Relaxed structures from a DFT study of the aqueous cleavage of the Si-F bond of Si(OSiH3)(OH)2-F (a cluster model of fluorinated SiO2) by acid hydrolysis with H3O⁺; 3 further explicit waters

They can include metastable forms and fragments. Learned potentials proposed many of the starting structures.

The reactants' complex (1 F, 14 H, 7 O and 2 Si atoms, charge +1, singlet), relaxed in B3LYP-D4 in a continuum of water:
24
pbc="F F F"
O 1.459 -0.747 1.411
Si 1.909 -0.4 -0.103
O 1.387 1.05 -0.625
O 1.488 -1.506 -1.193
Si 0.398 -2.564 -1.841
F 3.514 -0.384 -0.059
O -1.78 1.186 0.692
O -1.219 -1.137 1.748
O 0.298 2.692 1.263
O -1.167 0.854 -1.749
H 0.503 -0.913 1.601
H 0.666 2.635 2.16
H 0.002 -2.079 -3.182
H 1.048 -3.889 -1.952
H -0.789 -2.652 -0.957
H -1.623 0.285 1.129
H -1.037 1.796 1.002
H -1.619 1.058 -0.327
H -1.558 -1.309 2.642
H 1.115 1.721 0.05
H -1.522 -1.883 1.203
H 0.198 3.641 1.08
H -0.202 0.998 -1.634
H -1.471 1.546 -2.357

The products' complex (1 F, 14 H, 7 O and 2 Si atoms, charge +1, singlet), relaxed in B3LYP-D4 in a continuum of water:
24
pbc="F F F"
O 1.117 -1.553 -0.131
Si 0.83 -0.145 0.656
O 0.899 1.046 -0.457
O 1.869 0.002 1.872
Si 2.551 0.784 3.16
F -2.556 -1.686 -2.092
O -0.721 -0.035 1.188
O -2.675 0.357 -0.546
O -1.345 2.168 -1.673
O -0.274 -2.302 -2.354
H 1.455 -2.326 0.348
H 1.669 1.104 -1.045
H 3.03 2.116 2.723
H 1.539 0.933 4.23
H 3.684 -0.04 3.634
H -1.536 -1.952 -2.213
H -1.544 3.063 -1.355
H -0.976 -0.438 2.033
H -2.68 -0.44 -1.161
H -2.022 0.146 0.188
H -0.48 1.925 -1.271
H -2.217 1.148 -1.06
H 0.123 -1.84 -3.111
H 0.258 -2.036 -1.56

An intermediate (1 F, 14 H, 7 O and 2 Si atoms, charge +1, singlet), relaxed in B3LYP-D4 in a continuum of water:
24
pbc="F F F"
O -2.037 -1.321 -2.374
Si -1.345 -0.653 -1.032
O -1.29 1.02 -0.874
O -0.361 -1.508 -0.034
Si -0.412 -2.134 1.491
F -2.723 -0.803 -0.068
O 0.216 -0.485 -2.159
O 2.473 0.311 -0.939
O 0.728 1.768 2.643
O 0.859 2.086 0.114
H -2.972 -1.554 -2.268
H -2.049 1.396 -0.398
H 0.921 -2.716 1.769
H -0.701 -1.064 2.478
H -1.447 -3.19 1.593
H -0.006 1.729 -0.287
H 0.366 2.542 3.104
H 1.079 -0.224 -1.731
H 2.873 -0.338 -0.336
H 3.194 0.622 -1.511
H 0.134 1.034 2.874
H 0.797 1.968 1.138
H 1.582 1.469 -0.225
H 0.121 0.045 -2.968

An intermediate (1 F, 14 H, 7 O and 2 Si atoms, charge +1, singlet), relaxed in B3LYP-D4 in a continuum of water:
24
pbc="F F F"
O 0.694 -1.28 -1.434
Si 1.531 -0.907 0.014
O 0.789 -1.369 1.485
O 0.73 0.59 0.105
Si 0.957 2.141 -0.331
F 2.243 -2.484 -0.055
O -1.504 -0.36 -2
O -1.331 -0.443 2.284
O 3.043 -0.199 -0.033
O -2.565 0.599 0.208
H 0.843 -2.167 -1.796
H 0.945 -2.282 1.773
H -0.345 2.849 -0.212
H 1.941 2.827 0.547
H 1.428 2.259 -1.737
H -1.405 0.37 -2.638
H -1.925 0.024 -1.164
H -0.514 -0.754 -1.757
H -1.165 0.261 2.937
H -0.371 -0.839 1.937
H -1.815 -0.022 1.501
H 3.776 -0.828 -0.099
H -2.456 1.567 0.217
H -3.525 0.448 0.247
